Relaxed structures from a DFT study of these cases:
- a single Co adatom on Si(111), with one CH3 on each top Si atom
- a 2-atom Co cluster on Si(111), with one CH3 on each top Si atom
- a 3-atom Co cluster on Si(111), with one CH3 on each top Si atom
- a 4-atom Co cluster on Si(111), with one CH3 on each top Si atom
- a 5-atom Co cluster on Si(111), with one CH3 on each top Si atom
- a 6-atom Co cluster on Si(111), with one CH3 on each top Si atom

They can include metastable forms and reference structures, such as a clean host or a free molecule. Learned potentials proposed many of the starting structures, and made any amorphous part.

A slab (C9Co5H36Si54, net moment 6.5 μB), relaxed in r2SCAN+rVV10 with the first 27 atoms held:
104
Lattice="11.531 0 0 -5.7655 9.9861 0 0 0 29.4" pbc="T T F"
H 1.919 1.111 2
H 5.762 1.111 2
H 9.606 1.111 2
H -0.003 4.44 2
H 3.841 4.44 2
H 7.684 4.44 2
H -1.925 7.769 2
H 1.919 7.769 2
H 5.762 7.769 2
Si 1.919 1.111 3.496
Si 5.762 1.111 3.496
Si 9.606 1.111 3.496
Si -0.003 4.44 3.496
Si 3.841 4.44 3.496
Si 7.684 4.44 3.496
Si -1.925 7.769 3.496
Si 1.919 7.769 3.496
Si 5.762 7.769 3.496
Si 3.841 0.002 4.28
Si 7.684 0.002 4.28
Si 11.528 0.002 4.28
Si 1.919 3.33 4.28
Si 5.762 3.33 4.28
Si 9.606 3.33 4.28
Si -0.003 6.659 4.28
Si 3.841 6.659 4.28
Si 7.684 6.659 4.28
Si 3.85 0.013 6.644
Si 7.687 0.009 6.625
Si 1.922 3.292 6.615
Si 5.764 3.334 6.642
Si 9.594 3.314 6.627
Si -3.838 6.651 6.633
Si -0.017 6.664 6.602
Si 3.868 6.666 6.634
Si 5.758 9.983 6.642
Si 1.919 5.529 7.283
Si -0.01 2.224 7.417
Si -1.914 5.526 7.395
Si -3.844 8.873 7.413
Si 0.016 8.874 7.395
Si 3.828 8.88 7.446
Si 3.847 2.238 7.451
Si 7.673 2.214 7.452
Si 5.781 5.548 7.458
Si 1.709 5.754 9.566
Si -1.91 5.549 9.725
Si 0.052 8.835 9.724
Si 7.658 2.185 9.82
Si 0.001 2.253 9.763
Si 3.843 2.276 9.808
Si 5.81 5.521 9.836
Si -3.92 8.908 9.762
Si 3.772 8.87 9.826
Co 3.752 6.56 10.107
Si 1.922 1.138 10.549
Si -1.998 7.782 10.476
Si 5.71 1.028 10.562
Si 9.614 1.124 10.59
Si 7.761 4.41 10.602
Si 0.073 4.418 10.717
Co 0.01 6.714 10.66
Si 5.753 7.755 10.678
Si 3.878 4.374 10.971
Si 1.909 7.798 11.04
Co 1.986 5.415 11.762
H 5.723 3.178 12.267
C -1.664 7.489 12.342
Co 3.833 7.132 12.354
C 5.556 0.826 12.463
C 1.965 1.121 12.457
C 9.695 1.299 12.488
C 4.937 3.884 12.519
C 8.026 4.411 12.493
H -0.653 7.006 12.483
C 0.302 4.163 12.611
C 6.014 7.949 12.579
H 10.218 2.22 12.738
H -2.433 4.435 12.681
H 2.021 9.702 12.697
H -0.163 9.757 12.713
H 2.583 0.298 12.821
H 4.598 1.212 12.803
H 2.386 2.058 12.83
H -2.377 6.798 12.787
C 2.085 8.624 12.783
H 6.264 8.985 12.805
H 0.969 1.011 12.889
H 8.707 1.365 12.941
H 0.43 3.12 12.89
H 6.86 7.327 12.88
H -1.624 8.406 12.93
H 10.222 0.464 12.954
H 6.338 1.333 13.031
H 7.625 3.524 12.979
H 5.429 4.76 12.958
H 7.58 5.283 12.972
H -0.541 4.596 13.152
H 1.191 4.672 13.155
H 4.34 3.384 13.305
H 5.223 7.678 13.354
H 1.293 8.253 13.433
H 3.029 8.449 13.374
Co 3.322 5.326 13.595

A slab (C9Co5H36Si54, net moment 3 μB), relaxed in r2SCAN+rVV10 with the first 27 atoms held:
104
Lattice="11.531 0 0 -5.7655 9.9861 0 0 0 29.4" pbc="T T F"
H 1.919 1.111 2
H 5.762 1.111 2
H 9.606 1.111 2
H -0.003 4.44 2
H 3.841 4.44 2
H 7.684 4.44 2
H -1.925 7.769 2
H 1.919 7.769 2
H 5.762 7.769 2
Si 1.919 1.111 3.496
Si 5.762 1.111 3.496
Si 9.606 1.111 3.496
Si -0.003 4.44 3.496
Si 3.841 4.44 3.496
Si 7.684 4.44 3.496
Si -1.925 7.769 3.496
Si 1.919 7.769 3.496
Si 5.762 7.769 3.496
Si 3.841 0.002 4.28
Si 7.684 0.002 4.28
Si 11.528 0.002 4.28
Si 1.919 3.33 4.28
Si 5.762 3.33 4.28
Si 9.606 3.33 4.28
Si -0.003 6.659 4.28
Si 3.841 6.659 4.28
Si 7.684 6.659 4.28
Si 3.823 0.008 6.622
Si 1.897 3.292 6.638
Si 9.611 3.316 6.644
Si 3.78 6.638 6.584
Si -0.096 6.681 6.586
Si 1.888 9.966 6.601
Si 11.515 0.004 6.678
Si 5.771 3.342 6.657
Si 7.687 6.656 6.653
Si 1.811 5.548 7.254
Si 3.848 2.223 7.409
Si 7.7 2.192 7.434
Si 5.749 5.583 7.449
Si 3.81 8.845 7.395
Si -3.84 8.875 7.437
Si -0.038 8.878 7.402
Si -0.014 2.221 7.504
Si -1.931 5.519 7.481
Co 4.154 6.892 8.999
Si 2.02 6.125 9.473
Si 2.793 8.7 9.564
Si 0.38 8.794 9.719
Si 7.814 2.125 9.791
Si 3.929 2.215 9.753
Si 5.949 5.527 9.848
Si -3.688 8.889 9.79
Si 0.046 2.211 9.885
Si -1.727 5.479 9.858
Si 3.833 4.578 10.136
Si 5.863 1.05 10.535
Si 5.814 7.831 10.502
Si 9.722 0.879 10.581
Si 2.014 1.13 10.579
Si 7.864 4.351 10.603
Co 0.285 6.764 10.728
Si -1.837 7.672 10.66
Si 0.048 4.322 11.111
Co 2.092 5.184 11.447
Co 3.965 8.688 11.354
Co 4.216 6.225 11.599
Si 2.126 7.389 12.003
C 5.814 1.019 12.434
C 9.611 0.733 12.503
C 2.017 1.15 12.479
C 7.482 4.318 12.471
C 5.722 7.697 12.528
H 6.4 4.416 12.594
C -1.988 7.692 12.565
H -1.688 3.327 12.707
H 6.806 7.742 12.662
H 5.064 0.31 12.788
H 6.777 0.695 12.832
H 5.583 2.003 12.848
H 1.796 2.161 12.83
C -0.787 3.927 12.783
H 1.257 0.472 12.877
H 2.984 0.863 12.891
H 8.792 1.329 12.905
H 7.788 3.379 12.933
H -2.763 6.997 12.895
H -2.242 8.688 12.933
H 3.581 9.69 12.887
H 10.543 1.033 12.981
H 2.417 4.483 13.002
C 3.48 4.956 13.002
H 7.962 5.131 13.016
H 5.434 6.718 12.985
H -1.052 7.388 13.041
H 4.123 4.077 13.108
H 5.307 8.487 13.163
H -1.032 4.859 13.298
H -0.069 3.387 13.408
C 1.581 7.695 13.813
H 0.961 8.591 13.895
H 3.472 5.503 13.95
H 1.006 6.848 14.199
H 2.458 7.833 14.453

A slab (C9Co5H36Si54, net moment 11 μB), relaxed in r2SCAN+rVV10 with the first 27 atoms held:
104
Lattice="11.531 0 0 -5.7655 9.9861 0 0 0 29.4" pbc="T T F"
H 1.919 1.111 2
H 5.762 1.111 2
H 9.606 1.111 2
H -0.003 4.44 2
H 3.841 4.44 2
H 7.684 4.44 2
H -1.925 7.769 2
H 1.919 7.769 2
H 5.762 7.769 2
Si 1.919 1.111 3.496
Si 5.762 1.111 3.496
Si 9.606 1.111 3.496
Si -0.003 4.44 3.496
Si 3.841 4.44 3.496
Si 7.684 4.44 3.496
Si -1.925 7.769 3.496
Si 1.919 7.769 3.496
Si 5.762 7.769 3.496
Si 3.841 0.002 4.28
Si 7.684 0.002 4.28
Si 11.528 0.002 4.28
Si 1.919 3.33 4.28
Si 5.762 3.33 4.28
Si 9.606 3.33 4.28
Si -0.003 6.659 4.28
Si 3.841 6.659 4.28
Si 7.684 6.659 4.28
Si 3.84 0.001 6.629
Si 7.687 0.001 6.629
Si 11.528 0.002 6.629
Si 1.918 3.329 6.629
Si 5.762 3.329 6.63
Si 9.607 3.329 6.63
Si 0.002 6.66 6.623
Si 3.836 6.66 6.626
Si 7.682 6.662 6.628
Si -0.002 2.22 7.416
Si 3.84 2.22 7.416
Si 7.683 2.219 7.417
Si 1.917 5.548 7.415
Si -1.921 5.554 7.397
Si 5.757 5.551 7.405
Si -3.847 8.879 7.416
Si -0.002 8.878 7.41
Si 3.842 8.877 7.415
Si -1.901 5.564 9.74
Si -0.003 2.221 9.765
Si 3.834 2.224 9.767
Si 7.693 2.212 9.771
Si 1.919 5.548 9.765
Si 5.745 5.561 9.751
Si -3.849 8.88 9.766
Si 0.001 8.868 9.759
Si 3.841 8.879 9.764
Si 5.757 1.102 10.536
Si 7.692 4.462 10.47
Si 1.917 1.111 10.564
Si 9.616 1.106 10.568
Si -0.003 4.437 10.561
Si 3.838 4.44 10.564
Si -1.926 7.773 10.557
Si 1.924 7.766 10.561
Si 5.763 7.773 10.564
C 7.698 4.513 12.387
C 5.751 1.049 12.457
C 1.911 1.109 12.469
C 9.626 1.075 12.468
C -0.04 4.44 12.465
C 3.797 4.438 12.462
C -1.909 7.778 12.463
C 1.928 7.755 12.465
C 5.771 7.757 12.469
H 6.992 3.687 12.689
H 7.324 5.491 12.727
H 5.155 0.211 12.824
H 9.057 0.225 12.849
H 6.793 0.942 12.808
H 5.31 1.998 12.834
H 3.123 3.66 12.828
H 8.723 4.325 12.751
H 3.437 5.393 12.849
H -0.89 7.683 12.844
H 1.321 0.277 12.857
H 2.922 1.017 12.869
H 10.644 0.987 12.85
H 1.483 2.033 12.862
H 9.186 1.973 12.912
H -0.655 3.623 12.851
H 4.774 4.248 12.917
H 0.962 4.321 12.88
H -0.449 5.375 12.853
H 1.314 6.94 12.853
H 5.211 6.907 12.864
H -2.493 6.954 12.879
H 2.94 7.621 12.851
H 6.789 7.692 12.859
H -2.33 8.706 12.854
H 1.54 8.69 12.872
H 5.323 8.667 12.871
Co 7.443 4.072 14.43
Co 6.31 2.017 14.553
Co 8.044 2.567 16.068
Co 5.998 3.691 16.136
Co 7.954 4.892 16.491

A slab (C9Co5H36Si54, net moment 6 μB), relaxed in r2SCAN+rVV10 with the first 27 atoms held:
104
Lattice="11.531 0 0 -5.7655 9.9861 0 0 0 29.4" pbc="T T F"
H 1.919 1.111 2
H 5.762 1.111 2
H 9.606 1.111 2
H -0.003 4.44 2
H 3.841 4.44 2
H 7.684 4.44 2
H -1.925 7.769 2
H 1.919 7.769 2
H 5.762 7.769 2
Si 1.919 1.111 3.496
Si 5.762 1.111 3.496
Si 9.606 1.111 3.496
Si -0.003 4.44 3.496
Si 3.841 4.44 3.496
Si 7.684 4.44 3.496
Si -1.925 7.769 3.496
Si 1.919 7.769 3.496
Si 5.762 7.769 3.496
Si 3.841 0.002 4.28
Si 7.684 0.002 4.28
Si 11.528 0.002 4.28
Si 1.919 3.33 4.28
Si 5.762 3.33 4.28
Si 9.606 3.33 4.28
Si -0.003 6.659 4.28
Si 3.841 6.659 4.28
Si 7.684 6.659 4.28
Si 7.685 0.007 6.627
Si 11.523 0.007 6.638
Si 1.92 3.317 6.61
Si 5.767 3.334 6.633
Si 9.597 3.328 6.63
Si 7.688 6.635 6.631
Si -0.019 6.663 6.619
Si 3.861 6.669 6.635
Si -1.918 9.977 6.635
Si 1.916 5.546 7.326
Si -0.001 2.239 7.409
Si 3.838 2.219 7.387
Si 7.68 2.218 7.436
Si -1.919 5.533 7.439
Si 5.771 5.545 7.449
Si -3.853 8.857 7.396
Si 0.014 8.875 7.426
Si 3.834 8.888 7.436
Si 1.849 5.728 9.647
Si 3.816 2.236 9.72
Si -3.91 8.887 9.741
Si 7.67 2.227 9.795
Si 0.002 2.278 9.754
Si -1.904 5.562 9.8
Si 5.764 5.55 9.816
Si 0.043 8.851 9.772
Si 3.752 8.878 9.795
Co 3.773 6.633 10.431
Si 1.9 1.116 10.525
Si -1.987 7.801 10.544
Si 5.729 1.104 10.561
Si 9.62 1.143 10.569
Si 7.697 4.443 10.614
Co 0.069 6.715 10.636
Si 0.128 4.447 10.747
Si 3.77 4.407 10.669
Si 5.745 7.78 10.683
Si 1.947 7.819 11.131
Co 2.039 5.568 11.993
H 7.703 0.029 12.335
C 1.861 0.934 12.42
C -1.779 7.609 12.44
C 5.572 1.18 12.465
C 9.773 1.347 12.464
C 3.727 3.996 12.536
C 7.7 4.369 12.513
C 5.948 7.805 12.623
H 0.927 0.453 12.713
H -1.106 2.192 12.671
H 3.411 2.976 12.721
C 0.226 4.233 12.654
H -0.812 7.108 12.656
Co 3.708 7.373 12.711
C 1.961 8.982 12.655
H 2.688 0.307 12.759
H 4.789 1.869 12.753
H 5.318 0.203 12.87
H 10.215 0.468 12.934
H 6.859 3.774 12.873
H 8.616 3.901 12.877
H -2.556 6.976 12.87
H -4.648 8.295 12.908
H 6.49 1.507 12.953
H 8.82 1.54 12.954
H 1.918 1.877 12.959
H 0.515 3.241 12.992
H 4.72 4.164 12.959
H 7.628 5.361 12.959
H 5.996 6.789 13.029
H -1.755 8.56 12.972
H -0.757 4.484 13.063
H 3.097 4.64 13.22
H 0.871 4.972 13.242
H 5.205 8.406 13.218
H 1.086 8.751 13.262
H 2.822 8.919 13.368
Co 2.398 6.401 14.319

A slab (C9Co5H36Si54, net moment 2.5 μB), relaxed in PBEsol with the first 27 atoms held:
104
Lattice="11.531 0 0 -5.7655 9.9861 0 0 0 29.4" pbc="T T F"
H 1.919 1.111 2
H 5.762 1.111 2
H 9.606 1.111 2
H -0.003 4.44 2
H 3.841 4.44 2
H 7.684 4.44 2
H -1.925 7.769 2
H 1.919 7.769 2
H 5.762 7.769 2
Si 1.919 1.111 3.496
Si 5.762 1.111 3.496
Si 9.606 1.111 3.496
Si -0.003 4.44 3.496
Si 3.841 4.44 3.496
Si 7.684 4.44 3.496
Si -1.925 7.769 3.496
Si 1.919 7.769 3.496
Si 5.762 7.769 3.496
Si 3.841 0.002 4.28
Si 7.684 0.002 4.28
Si 11.528 0.002 4.28
Si 1.919 3.33 4.28
Si 5.762 3.33 4.28
Si 9.606 3.33 4.28
Si -0.003 6.659 4.28
Si 3.841 6.659 4.28
Si 7.684 6.659 4.28
Si 3.826 0.037 6.646
Si 7.649 0.029 6.574
Si -1.896 3.295 6.634
Si 5.797 3.315 6.646
Si -3.826 6.628 6.641
Si -0.049 6.703 6.569
Si 3.848 6.684 6.621
Si 1.918 3.312 6.665
Si 5.753 9.98 6.655
Si 1.872 5.589 7.261
Si -1.886 5.511 7.414
Si 5.767 5.536 7.422
Si -3.845 8.855 7.403
Si -0.014 8.901 7.383
Si 3.772 8.917 7.378
Si 0.01 2.193 7.491
Si 7.726 2.203 7.472
Si 3.869 2.254 7.485
Si 1.706 6.242 9.471
Si 2.931 8.557 9.546
Si 0.458 8.735 9.669
Si 7.894 2.064 9.84
Si 5.891 5.362 9.774
Si -1.76 5.495 9.761
Si -3.846 8.855 9.752
Si 0.03 2.095 9.861
Si 4.001 2.14 9.851
Co 3.899 6.432 10.108
Si 5.94 0.959 10.529
Si -1.933 7.718 10.499
Si 2.029 1.071 10.579
Si 7.878 4.329 10.594
Si 5.773 7.65 10.578
Si 0.174 4.335 10.693
Co 0.074 6.876 10.815
Si 9.732 0.858 10.873
Si 3.946 4.271 10.983
Co 2.034 5.324 11.391
Co 3.934 8.577 11.44
Si 2.029 7.428 12.119
C 5.947 0.873 12.424
Co 4.096 6.3 12.405
C -1.61 7.492 12.367
C 2.061 0.953 12.478
C 7.945 4.511 12.49
C 5.542 7.9 12.527
C 0.53 4.237 12.583
H -0.581 7.014 12.55
C 9.676 1.567 12.661
H 9.718 2.667 12.658
H 2.831 0.236 12.805
H 6.804 0.267 12.756
H 5.029 0.404 12.808
C 4.594 4.168 12.811
H -2.54 4.654 12.806
H 7.36 5.389 12.811
H -2.319 6.802 12.846
H 1.088 0.618 12.873
H 2.297 1.932 12.923
H 6.033 1.871 12.878
H 0.613 3.193 12.922
H 5.649 3.897 12.946
H 1.542 4.729 12.928
H 6.542 8.199 12.899
H -1.566 8.441 12.922
H 4.919 8.837 12.859
H 7.567 3.618 13.011
H 10.532 1.196 13.248
H 8.754 1.253 13.175
H -0.207 4.772 13.201
H 3.954 3.405 13.286
H 5.34 7.018 13.287
H 4.449 5.056 13.544
C 1.546 8.023 13.886
H 0.505 8.37 13.977
H 2.212 8.832 14.227
H 1.683 7.165 14.569

A slab (C9Co5H36Si54, net moment 4.5 μB), relaxed in rev-vdW-DF2 with the first 27 atoms held:
104
Lattice="11.531 0 0 -5.7655 9.9861 0 0 0 29.4" pbc="T T F"
H 1.919 1.111 2
H 5.762 1.111 2
H 9.606 1.111 2
H -0.003 4.44 2
H 3.841 4.44 2
H 7.684 4.44 2
H -1.925 7.769 2
H 1.919 7.769 2
H 5.762 7.769 2
Si 1.919 1.111 3.496
Si 5.762 1.111 3.496
Si 9.606 1.111 3.496
Si -0.003 4.44 3.496
Si 3.841 4.44 3.496
Si 7.684 4.44 3.496
Si -1.925 7.769 3.496
Si 1.919 7.769 3.496
Si 5.762 7.769 3.496
Si 3.841 0.002 4.28
Si 7.684 0.002 4.28
Si 11.528 0.002 4.28
Si 1.919 3.33 4.28
Si 5.762 3.33 4.28
Si 9.606 3.33 4.28
Si -0.003 6.659 4.28
Si 3.841 6.659 4.28
Si 7.684 6.659 4.28
Si 7.686 0.005 6.636
Si 11.521 0.005 6.643
Si 1.921 3.303 6.614
Si 5.77 3.333 6.643
Si 9.594 3.334 6.643
Si 7.686 6.634 6.641
Si -0.022 6.66 6.629
Si 3.869 6.667 6.644
Si -1.924 9.966 6.643
Si 1.92 5.535 7.321
Si -0.006 2.238 7.423
Si 3.843 2.209 7.398
Si -3.862 8.852 7.422
Si 0.012 8.871 7.44
Si 7.682 2.214 7.457
Si -1.919 5.541 7.471
Si 5.773 5.542 7.481
Si 3.837 8.887 7.453
Si 1.887 5.739 9.631
Si 3.812 2.219 9.734
Si 7.678 2.212 9.826
Si 0.012 2.255 9.774
Si -1.894 5.556 9.842
Si 0.041 8.842 9.795
Si -3.921 8.858 9.779
Si 3.766 8.85 9.818
Si 5.766 5.543 9.859
Co 3.773 6.647 10.485
Si 1.904 1.094 10.551
Si 5.733 1.094 10.592
Si 9.625 1.119 10.608
Co 0.105 6.706 10.624
Si -1.984 7.801 10.62
Si 3.788 4.39 10.697
Si 7.709 4.427 10.656
Si 0.136 4.429 10.765
Si 5.75 7.757 10.796
Si 1.941 7.802 11.217
Co 2.004 5.502 11.977
H 7.739 0.027 12.413
C 1.824 0.977 12.458
C 5.569 1.139 12.505
C 9.802 1.336 12.51
C -1.926 7.719 12.542
C 3.733 3.944 12.559
C 7.732 4.353 12.564
H 0.908 0.446 12.744
H -1.06 2.181 12.704
H 3.406 2.917 12.727
C 0.218 4.321 12.692
C 5.968 7.775 12.722
C 1.982 8.973 12.745
H 4.721 1.757 12.802
Co 3.588 7.315 12.813
H 5.398 0.132 12.9
H 2.683 0.424 12.86
H 1.794 1.956 12.949
H 6.863 3.796 12.944
H 8.639 3.843 12.917
H -2.766 7.132 12.937
H -0.991 7.225 12.87
H 10.243 0.446 12.98
H 6.462 1.547 12.998
H 8.85 1.545 13.013
H 4.731 4.108 12.991
H 7.716 5.357 13.009
H -1.949 8.716 13.002
H 0.45 3.329 13.094
H -0.758 4.655 13.075
H 6.149 6.753 13.083
H -4.729 8.405 13.067
H 3.097 4.604 13.233
H 0.905 5.066 13.284
H 5.104 8.212 13.327
H 1.111 8.755 13.374
H 2.873 8.913 13.447
Co 2.443 6.349 14.324

A slab (C9Co6H36Si54, net moment 14 μB), relaxed in r2SCAN+rVV10 with the first 27 atoms held:
105
Lattice="11.531 0 0 -5.7655 9.9861 0 0 0 29.4" pbc="T T F"
H 1.919 1.111 2
H 5.762 1.111 2
H 9.606 1.111 2
H -0.003 4.44 2
H 3.841 4.44 2
H 7.684 4.44 2
H -1.925 7.769 2
H 1.919 7.769 2
H 5.762 7.769 2
Si 1.919 1.111 3.496
Si 5.762 1.111 3.496
Si 9.606 1.111 3.496
Si -0.003 4.44 3.496
Si 3.841 4.44 3.496
Si 7.684 4.44 3.496
Si -1.925 7.769 3.496
Si 1.919 7.769 3.496
Si 5.762 7.769 3.496
Si 3.841 0.002 4.28
Si 7.684 0.002 4.28
Si 11.528 0.002 4.28
Si 1.919 3.33 4.28
Si 5.762 3.33 4.28
Si 9.606 3.33 4.28
Si -0.003 6.659 4.28
Si 3.841 6.659 4.28
Si 7.684 6.659 4.28
Si -0.003 0.004 6.631
Si 3.835 0.006 6.629
Si 7.683 0.005 6.631
Si 1.916 3.327 6.63
Si 5.76 3.331 6.632
Si 9.604 3.331 6.632
Si -0.007 6.659 6.631
Si 3.839 6.659 6.631
Si 7.682 6.66 6.632
Si -0.008 2.223 7.425
Si 3.837 2.223 7.426
Si 7.68 2.224 7.425
Si 1.914 5.547 7.413
Si -1.93 5.551 7.425
Si 5.758 5.551 7.425
Si -3.85 8.88 7.423
Si -0.01 8.883 7.412
Si 3.84 8.882 7.417
Si -0.007 2.224 9.778
Si 3.836 2.226 9.778
Si 7.681 2.227 9.776
Si 1.914 5.536 9.762
Si -1.93 5.553 9.776
Si 5.759 5.553 9.776
Si -3.849 8.884 9.775
Si -0.022 8.892 9.76
Si 3.849 8.89 9.767
Si 1.909 7.772 10.496
Si 1.913 1.116 10.578
Si 5.758 1.12 10.576
Si 9.598 1.119 10.578
Si -0.012 4.444 10.576
Si 3.837 4.446 10.577
Si 7.678 4.445 10.578
Si -1.931 7.771 10.574
Si 5.761 7.771 10.573
C 1.88 7.772 12.418
C 1.902 1.109 12.482
C 5.745 1.117 12.481
C 9.585 1.107 12.482
C -0.019 4.434 12.481
C 3.815 4.443 12.481
C 7.668 4.442 12.482
C -1.927 7.771 12.48
C 5.766 7.769 12.478
H 2.502 6.928 12.767
H 0.848 7.659 12.77
H 2.299 8.731 12.765
H 2.509 0.291 12.875
H 6.36 0.313 12.891
H 10.169 0.275 12.883
H 0.888 0.987 12.868
H 4.732 0.99 12.866
H 8.57 1.01 12.872
H 2.301 2.043 12.88
H 10.005 2.031 12.884
H 6.134 2.059 12.873
H 0.584 3.612 12.872
H 4.418 3.625 12.879
H 8.262 3.616 12.877
H -1.033 4.317 12.866
H 2.799 4.321 12.863
H 6.653 4.339 12.869
H 0.384 5.362 12.892
H 4.207 5.375 12.895
H 8.082 5.371 12.878
H -1.333 6.944 12.874
H 6.387 6.959 12.866
H 4.759 7.634 12.886
H -2.939 7.668 12.873
H -1.511 8.7 12.874
H 6.156 8.71 12.871
Co 2.295 7.761 14.669
Co 4.319 7.807 15.724
Co 2.871 9.469 16.248
Co 2.772 6.282 16.343
Co 1.337 7.963 16.864
Co 3.384 7.94 17.881

A slab (C9Co6H36Si54, net moment 14 μB), relaxed in r2SCAN+rVV10 with the first 27 atoms held:
105
Lattice="11.531 0 0 -5.7655 9.9861 0 0 0 29.4" pbc="T T F"
H 1.919 1.111 2
H 5.762 1.111 2
H 9.606 1.111 2
H -0.003 4.44 2
H 3.841 4.44 2
H 7.684 4.44 2
H -1.925 7.769 2
H 1.919 7.769 2
H 5.762 7.769 2
Si 1.919 1.111 3.496
Si 5.762 1.111 3.496
Si 9.606 1.111 3.496
Si -0.003 4.44 3.496
Si 3.841 4.44 3.496
Si 7.684 4.44 3.496
Si -1.925 7.769 3.496
Si 1.919 7.769 3.496
Si 5.762 7.769 3.496
Si 3.841 0.002 4.28
Si 7.684 0.002 4.28
Si 11.528 0.002 4.28
Si 1.919 3.33 4.28
Si 5.762 3.33 4.28
Si 9.606 3.33 4.28
Si -0.003 6.659 4.28
Si 3.841 6.659 4.28
Si 7.684 6.659 4.28
Si 3.84 0.002 6.629
Si 7.686 0 6.627
Si 11.526 0 6.626
Si 1.92 3.331 6.628
Si 5.762 3.329 6.629
Si 9.607 3.329 6.629
Si -0.004 6.659 6.629
Si 3.841 6.662 6.626
Si 7.684 6.658 6.629
Si -0.002 2.218 7.408
Si 3.841 2.22 7.414
Si 7.685 2.218 7.41
Si -1.925 5.548 7.417
Si 1.921 5.552 7.408
Si 5.76 5.55 7.408
Si -3.849 8.878 7.41
Si -0.002 8.88 7.41
Si 3.841 8.879 7.418
Si -0.002 2.211 9.756
Si 3.841 2.22 9.764
Si 7.684 2.214 9.758
Si -1.927 5.55 9.77
Si 1.928 5.557 9.756
Si 5.753 5.556 9.755
Si -3.853 8.88 9.758
Si 0.003 8.882 9.758
Si 3.841 8.88 9.771
Si 0.009 4.434 10.521
Si 7.67 4.436 10.527
Si -1.925 7.779 10.533
Si 1.921 1.11 10.557
Si 5.761 1.112 10.557
Si 9.607 1.114 10.562
Si 3.84 4.438 10.556
Si 1.917 7.771 10.562
Si 5.763 7.769 10.561
C 0.055 4.41 12.44
C 7.637 4.408 12.443
C -1.928 7.8 12.444
C 1.924 1.097 12.463
C 5.766 1.114 12.463
C 9.621 1.119 12.466
C 3.833 4.44 12.463
C 1.912 7.78 12.466
C 5.762 7.752 12.465
H 10.634 0.975 12.849
H -0.567 3.587 12.811
H 7.027 3.578 12.803
H 1.079 4.282 12.794
H 8.665 4.282 12.818
H 7.232 5.348 12.833
H -0.342 5.369 12.816
H 5.132 6.947 12.848
H -2.544 6.975 12.827
H -0.912 7.676 12.833
H -2.333 8.737 12.828
H 1.532 8.729 12.849
H 1.338 0.263 12.851
H 5.186 0.279 12.859
H 9 0.315 12.866
H 2.94 1.001 12.85
H 6.781 1.029 12.855
H 1.501 2.018 12.868
H 5.331 2.035 12.855
H 9.246 2.061 12.874
H 3.253 3.601 12.853
H 4.845 4.355 12.861
H 3.397 5.36 12.855
H 1.284 6.987 12.878
H 2.92 7.643 12.862
H 6.765 7.606 12.87
H 5.376 8.692 12.866
Co -0.638 4.804 14.846
Co 8.398 4.8 14.94
Co -1.889 6.722 15.069
Co -1.835 3.972 16.599
Co -0.665 5.932 16.826
Co -3.005 5.933 16.913

A slab (C9Co6H36Si54, net moment 14 μB), relaxed in r2SCAN+rVV10 with the first 27 atoms held:
105
Lattice="11.531 0 0 -5.7655 9.9861 0 0 0 29.4" pbc="T T F"
H 1.919 1.111 2
H 5.762 1.111 2
H 9.606 1.111 2
H -0.003 4.44 2
H 3.841 4.44 2
H 7.684 4.44 2
H -1.925 7.769 2
H 1.919 7.769 2
H 5.762 7.769 2
Si 1.919 1.111 3.496
Si 5.762 1.111 3.496
Si 9.606 1.111 3.496
Si -0.003 4.44 3.496
Si 3.841 4.44 3.496
Si 7.684 4.44 3.496
Si -1.925 7.769 3.496
Si 1.919 7.769 3.496
Si 5.762 7.769 3.496
Si 3.841 0.002 4.28
Si 7.684 0.002 4.28
Si 11.528 0.002 4.28
Si 1.919 3.33 4.28
Si 5.762 3.33 4.28
Si 9.606 3.33 4.28
Si -0.003 6.659 4.28
Si 3.841 6.659 4.28
Si 7.684 6.659 4.28
Si 3.838 0.002 6.63
Si 7.681 0.002 6.631
Si 11.527 0 6.63
Si 1.919 3.333 6.626
Si 5.761 3.332 6.63
Si 9.605 3.332 6.631
Si -0.006 6.658 6.63
Si 3.838 6.657 6.629
Si 7.682 6.659 6.631
Si -0.001 2.223 7.403
Si 3.838 2.222 7.409
Si 7.682 2.222 7.413
Si 1.915 5.55 7.414
Si -1.927 5.55 7.415
Si 5.76 5.551 7.414
Si -3.849 8.878 7.414
Si -0.006 8.877 7.412
Si 3.838 8.875 7.408
Si 0.01 2.231 9.751
Si 3.836 2.229 9.76
Si 7.679 2.23 9.766
Si -1.927 5.552 9.767
Si 1.917 5.551 9.766
Si 5.761 5.552 9.766
Si -3.848 8.879 9.767
Si -0.006 8.875 9.763
Si 3.839 8.868 9.758
Si 5.754 1.111 10.535
Si 9.616 1.112 10.499
Si 1.921 1.111 10.553
Si -0.007 4.443 10.556
Si 3.839 4.444 10.557
Si 7.681 4.448 10.56
Si -1.928 7.77 10.558
Si 1.914 7.769 10.556
Si 5.761 7.77 10.558
C 9.651 1.107 12.422
C 1.926 1.117 12.46
C 5.733 1.119 12.451
C -0.022 4.425 12.462
C 3.831 4.446 12.463
C 7.661 4.461 12.464
C -1.933 7.769 12.464
C 1.895 7.752 12.459
C 5.748 7.78 12.465
H 2.523 0.291 12.85
H 6.326 0.28 12.836
H 10.285 0.288 12.774
H 4.713 1.026 12.828
H 8.603 0.95 12.755
H 2.342 2.047 12.85
H 6.163 2.054 12.827
H 10.031 2.068 12.784
H -1.039 4.31 12.843
H 2.816 4.327 12.845
H 6.64 4.382 12.841
H 0.879 7.611 12.832
H -2.95 7.672 12.848
H 4.729 7.701 12.849
H 0.916 1.012 12.857
H 0.579 3.602 12.854
H 4.438 3.632 12.863
H 8.224 3.627 12.892
H 0.381 5.354 12.868
H 4.229 5.383 12.855
H 8.09 5.386 12.854
H -1.347 6.937 12.858
H 2.51 6.94 12.851
H 6.322 6.943 12.866
H -1.511 8.693 12.863
H 2.269 8.686 12.889
H 6.184 8.7 12.858
Co 8.96 1.104 14.685
Co 6.696 1.129 15.073
Co 2.192 9.472 16.017
Co 8.05 2.605 16.142
Co 9.237 0.958 17.136
Co 6.989 0.997 17.437
